Relaxed structures from a DFT study of interstitial O in ZnO (P63mc)

They can include metastable forms, forms that only their symmetry keeps from distorting, and reference structures, such as a clean host or a free molecule. Many lattices were held, and may come from another functional. Learned potentials proposed many of the starting structures, and made any amorphous part.

A supercell with the defect (71 O and 70 Zn atoms), relaxed in r2SCAN:
141
Lattice="0 11.2078 -5.2115 8.0885 -8.4059 -5.2115 -8.0885 -8.4059 -5.2115" pbc="T T T"
O 0.002 -9.35 -13.649
O -0.071 -3.687 -13.553
Zn 1.617 -4.638 -13.152
Zn -0.006 -7.477 -13.022
Zn -1.652 -4.686 -12.99
Zn -3.236 -1.878 -13.036
Zn -0.013 -1.816 -12.984
Zn 3.246 -1.814 -12.983
O -0.048 -12.982 -11.051
O -3.23 -7.47 -11.067
O 0.003 -7.475 -11.05
O 1.617 -4.671 -11.124
O -3.204 -1.912 -11.063
O -4.792 0.814 -11.065
O 1.618 0.938 -11.05
O 1.618 -10.268 -11.043
O -1.631 -10.233 -11.049
O 3.232 -7.473 -11.048
O -1.621 -4.697 -11.024
O 3.235 -1.85 -11.015
O 0.001 -1.85 -11.016
O -1.624 0.948 -11.048
O 4.859 0.948 -11.048
Zn 1.616 -6.515 -10.451
Zn 0.012 -3.746 -10.468
Zn 3.222 -3.746 -10.468
Zn -1.669 -12.081 -10.413
Zn 1.618 -12.143 -10.418
Zn 0.004 -9.339 -10.418
Zn -1.613 -6.561 -10.405
Zn -3.228 -3.761 -10.408
Zn -4.823 -1.029 -10.41
Zn -1.631 -0.92 -10.428
Zn 1.618 -0.921 -10.404
Zn 4.865 -0.921 -10.428
Zn -6.471 1.554 -10.377
Zn -3.262 1.865 -10.429
Zn -0.001 1.868 -10.427
Zn 3.237 1.868 -10.426
Zn 6.497 1.865 -10.429
Zn -0.215 -14.781 -10.306
O -4.84 -6.51 -8.487
O 1.618 -6.537 -8.468
O 0.001 -3.75 -8.48
O 3.236 -3.749 -8.48
O -1.627 -0.931 -8.455
O 4.864 -0.929 -8.455
O -6.47 1.848 -8.456
O -3.242 1.868 -8.452
O 6.479 1.87 -8.452
O -1.61 4.664 -8.459
O 1.618 4.669 -8.463
O 4.847 4.663 -8.459
O -1.633 -12.116 -8.438
O 1.617 -12.138 -8.438
O -3.257 -9.327 -8.445
O -0.003 -9.34 -8.442
O 3.238 -9.34 -8.443
O -1.627 -6.547 -8.432
O 4.861 -6.55 -8.433
O -6.471 -3.739 -8.442
O -3.233 -3.732 -8.438
O 6.469 -3.733 -8.438
O -4.856 -0.944 -8.438
O 1.618 -0.933 -8.428
O 0.001 1.868 -8.447
O 3.236 1.866 -8.447
O -4.782 4.719 -8.341
Zn -0.012 -1.885 -7.864
Zn 3.251 -1.883 -7.863
Zn -4.864 -10.29 -7.824
Zn 1.619 -10.268 -7.817
Zn -1.635 -10.248 -7.812
Zn 4.866 -10.248 -7.811
Zn -3.259 -7.463 -7.81
Zn 0.005 -7.469 -7.831
Zn 3.228 -7.47 -7.831
Zn -4.853 -4.664 -7.807
Zn -1.611 -4.671 -7.828
Zn 1.62 -4.669 -7.841
Zn 4.848 -4.674 -7.832
Zn -6.471 -1.874 -7.803
Zn -3.232 -1.868 -7.809
Zn 6.466 -1.868 -7.809
Zn -4.846 0.928 -7.806
Zn -1.621 0.933 -7.833
Zn 1.617 0.938 -7.821
Zn 4.862 0.934 -7.831
Zn -3.201 3.719 -7.782
Zn 0.005 3.742 -7.831
Zn 3.228 3.74 -7.834
Zn -1.622 6.529 -7.824
Zn 1.62 6.533 -7.82
O -6.464 -8.069 -6.269
O 0.011 -7.477 -5.853
O 3.225 -7.477 -5.853
O 1.618 -4.673 -5.864
O -0.024 -1.891 -5.886
O 3.259 -1.89 -5.886
O -1.623 0.936 -5.857
O -0.001 3.744 -5.857
O 3.237 3.744 -5.858
O -1.647 6.496 -5.851
O -0.06 9.221 -5.854
O -3.226 -7.467 -5.833
O 6.462 -7.468 -5.836
O -1.614 -4.673 -5.848
O 4.85 -4.674 -5.85
O -4.806 -4.575 -5.84
O -3.222 -1.825 -5.838
O 1.617 0.929 -5.834
O -3.232 3.71 -5.814
O 1.62 6.508 -5.843
O -6.471 -6.97 -5.291
Zn 1.617 -0.986 -5.315
Zn -0.016 1.881 -5.259
Zn 3.252 1.88 -5.257
Zn -1.588 -6.539 -5.222
Zn 1.618 -6.533 -5.226
Zn 4.825 -6.54 -5.224
Zn -3.185 -3.674 -5.202
Zn 0.007 -3.743 -5.222
Zn 3.231 -3.742 -5.221
Zn -4.856 -0.932 -5.207
Zn -1.593 -0.92 -5.211
Zn 4.831 -0.921 -5.209
Zn -3.239 1.848 -5.196
Zn -1.625 4.646 -5.198
Zn 1.619 4.647 -5.204
Zn -0.025 7.378 -5.199
Zn -4.64 -6.373 -5.093
O 1.617 -1.031 -3.355
O -0.013 1.897 -3.277
O -0.002 -3.76 -3.25
O 3.238 -3.757 -3.249
O -3.222 -3.71 -3.227
O -1.598 -0.923 -3.234
Zn 1.615 0.893 -2.903
Zn 0.009 -1.887 -2.616
Zn -1.594 0.941 -2.603
Zn -0.001 3.742 -2.594
